Relaxed surfaces of W4N16Si8F (P63/mmc)

Miller indices refer to the conventional cell with roughly a = 5.8 Å, c = 19.8 Å. A slab's termination, or an adsorbate's site, needn't be the most stable one. Unless it was free, the lattice is the bulk crystal's, which may come from another functional.

A (0001) slab with O added as an adsorbate (4 F, 64 N, 1 O, 32 Si and 16 W atoms), relaxed in r2SCAN with the first 99 atoms held:
117
Lattice="5.827 0 0 0 10.0926 0 0 0 35.6542" pbc="T T F"
F 0 0.003 5.855
Si 0 0.002 7.445
N 0 8.382 7.846
N 1.481 0.851 7.855
N 4.346 0.851 7.855
N 0 3.359 7.909
N 2.913 3.358 7.91
N 1.454 5.892 7.904
N 4.373 5.892 7.904
N 2.913 8.414 7.907
Si 2.913 5.043 8.344
Si 2.913 0.004 8.385
Si 1.452 2.504 8.384
Si 4.375 2.504 8.384
Si 0 5.045 8.382
Si 1.449 7.585 8.384
Si 4.378 7.585 8.384
N 0 0 10.08
N 2.913 -0.001 10.134
N 1.456 2.524 10.134
N 4.371 2.524 10.134
N 0 5.045 10.134
N 2.913 5.046 10.08
N 1.457 7.57 10.134
N 4.37 7.57 10.134
W 0 1.651 11.349
W 2.913 1.682 11.349
W 1.484 4.221 11.349
W 4.343 4.221 11.349
W 0 6.728 11.349
W 2.913 6.697 11.349
W 1.43 9.267 11.349
W 4.397 9.267 11.349
N 0 0 12.617
N 2.913 -0.001 12.563
N 1.456 2.524 12.563
N 4.371 2.524 12.563
N 0 5.045 12.563
N 2.913 5.046 12.617
N 1.457 7.57 12.563
N 4.37 7.57 12.563
Si 2.913 0.003 14.296
Si 1.459 2.522 14.296
Si 4.368 2.522 14.296
Si 0 5.049 14.296
Si 1.454 7.568 14.296
Si 4.373 7.568 14.296
Si 0 0 14.701
Si 2.913 5.046 14.701
N 1.499 0.865 14.774
N 4.328 0.865 14.774
N 2.913 3.316 14.774
N 0 3.364 14.779
N 1.415 5.912 14.774
N 4.412 5.912 14.774
N 0 8.362 14.774
N 2.913 8.411 14.779
F 0 0 16.577
F 2.913 5.046 16.577
N 0 1.73 18.38
N 2.913 1.682 18.375
N 1.415 4.181 18.38
N 4.412 4.181 18.38
N 0 6.728 18.375
N 2.913 6.777 18.38
N 1.499 9.227 18.38
N 4.328 9.227 18.38
Si 0 0 18.453
Si 2.913 5.046 18.453
Si 1.454 2.524 18.859
Si 4.373 2.524 18.859
Si 0 5.044 18.859
Si 1.459 7.571 18.859
Si 4.368 7.571 18.859
Si 2.913 10.09 18.859
N 0 0 20.538
N 2.913 5.046 20.538
N 2.913 0.001 20.591
N 1.457 2.523 20.591
N 4.37 2.523 20.591
N 0 5.047 20.591
N 1.456 7.569 20.591
N 4.371 7.569 20.591
W 1.43 0.825 21.806
W 4.397 0.825 21.806
W 0 3.364 21.806
W 2.913 3.396 21.806
W 1.484 5.872 21.806
W 4.343 5.872 21.806
W 0 8.442 21.806
W 2.913 8.411 21.806
N 2.913 0.001 23.02
N 1.457 2.523 23.02
N 4.37 2.523 23.02
N 0 5.047 23.02
N 1.456 7.569 23.02
N 4.371 7.569 23.02
N 0 0 23.074
N 2.913 5.046 23.074
Si 5.789 5.064 24.743
Si 1.443 2.486 24.753
Si 4.342 2.567 24.785
Si 1.489 7.533 24.78
Si 4.378 7.574 24.766
Si 2.914 10.089 24.773
Si 5.825 10.087 24.809
N 5.802 1.672 25.245
N 1.358 4.148 25.221
N 0.007 6.728 25.248
N 1.462 9.238 25.247
N 2.903 1.682 25.254
N 4.37 9.252 25.251
N 4.39 4.223 25.351
N 2.953 6.783 25.363
Si 3.236 5.248 26.159
O 1.846 4.46 26.564
F 3.862 5.608 27.564

A (0001) slab (4 F, 64 N, 32 Si and 16 W atoms), relaxed in r2SCAN with the first 99 atoms held:
116
Lattice="5.827 0 0 0 10.0926 0 0 0 35.6542" pbc="T T F"
F 0 0.003 5.855
Si 0 0.002 7.445
N 0 8.382 7.846
N 1.481 0.851 7.855
N 4.346 0.851 7.855
N 0 3.359 7.909
N 2.913 3.358 7.91
N 1.454 5.892 7.904
N 4.373 5.892 7.904
N 2.913 8.414 7.907
Si 2.913 5.043 8.344
Si 2.913 0.004 8.385
Si 1.452 2.504 8.384
Si 4.375 2.504 8.384
Si 0 5.045 8.382
Si 1.449 7.585 8.384
Si 4.378 7.585 8.384
N 0 0 10.08
N 2.913 -0.001 10.134
N 1.456 2.524 10.134
N 4.371 2.524 10.134
N 0 5.045 10.134
N 2.913 5.046 10.08
N 1.457 7.57 10.134
N 4.37 7.57 10.134
W 0 1.651 11.349
W 2.913 1.682 11.349
W 1.484 4.221 11.349
W 4.343 4.221 11.349
W 0 6.728 11.349
W 2.913 6.697 11.349
W 1.43 9.267 11.349
W 4.397 9.267 11.349
N 0 0 12.617
N 2.913 -0.001 12.563
N 1.456 2.524 12.563
N 4.371 2.524 12.563
N 0 5.045 12.563
N 2.913 5.046 12.617
N 1.457 7.57 12.563
N 4.37 7.57 12.563
Si 2.913 0.003 14.296
Si 1.459 2.522 14.296
Si 4.368 2.522 14.296
Si 0 5.049 14.296
Si 1.454 7.568 14.296
Si 4.373 7.568 14.296
Si 0 0 14.701
Si 2.913 5.046 14.701
N 1.499 0.865 14.774
N 4.328 0.865 14.774
N 2.913 3.316 14.774
N 0 3.364 14.779
N 1.415 5.912 14.774
N 4.412 5.912 14.774
N 0 8.362 14.774
N 2.913 8.411 14.779
F 0 0 16.577
F 2.913 5.046 16.577
N 0 1.73 18.38
N 2.913 1.682 18.375
N 1.415 4.181 18.38
N 4.412 4.181 18.38
N 0 6.728 18.375
N 2.913 6.777 18.38
N 1.499 9.227 18.38
N 4.328 9.227 18.38
Si 0 0 18.453
Si 2.913 5.046 18.453
Si 1.454 2.524 18.859
Si 4.373 2.524 18.859
Si 0 5.044 18.859
Si 1.459 7.571 18.859
Si 4.368 7.571 18.859
Si 2.913 10.09 18.859
N 0 0 20.538
N 2.913 5.046 20.538
N 2.913 0.001 20.591
N 1.457 2.523 20.591
N 4.37 2.523 20.591
N 0 5.047 20.591
N 1.456 7.569 20.591
N 4.371 7.569 20.591
W 1.43 0.825 21.806
W 4.397 0.825 21.806
W 0 3.364 21.806
W 2.913 3.396 21.806
W 1.484 5.872 21.806
W 4.343 5.872 21.806
W 0 8.442 21.806
W 2.913 8.411 21.806
N 2.913 0.001 23.02
N 1.457 2.523 23.02
N 4.37 2.523 23.02
N 0 5.047 23.02
N 1.456 7.569 23.02
N 4.371 7.569 23.02
N 0 0 23.074
N 2.913 5.046 23.074
Si 0 0.003 24.811
Si 2.913 0.002 24.772
Si 1.462 2.543 24.77
Si 4.365 2.543 24.77
Si 0 5.043 24.77
Si 1.465 7.553 24.771
Si 4.362 7.553 24.771
N 0 1.689 25.244
N 2.913 1.687 25.246
N 0 6.725 25.247
N 1.433 4.196 25.3
N 4.394 4.196 25.3
N 2.913 6.757 25.31
N 1.46 9.247 25.25
N 4.367 9.247 25.25
Si 2.914 5.045 25.712
F 2.914 5.043 27.302
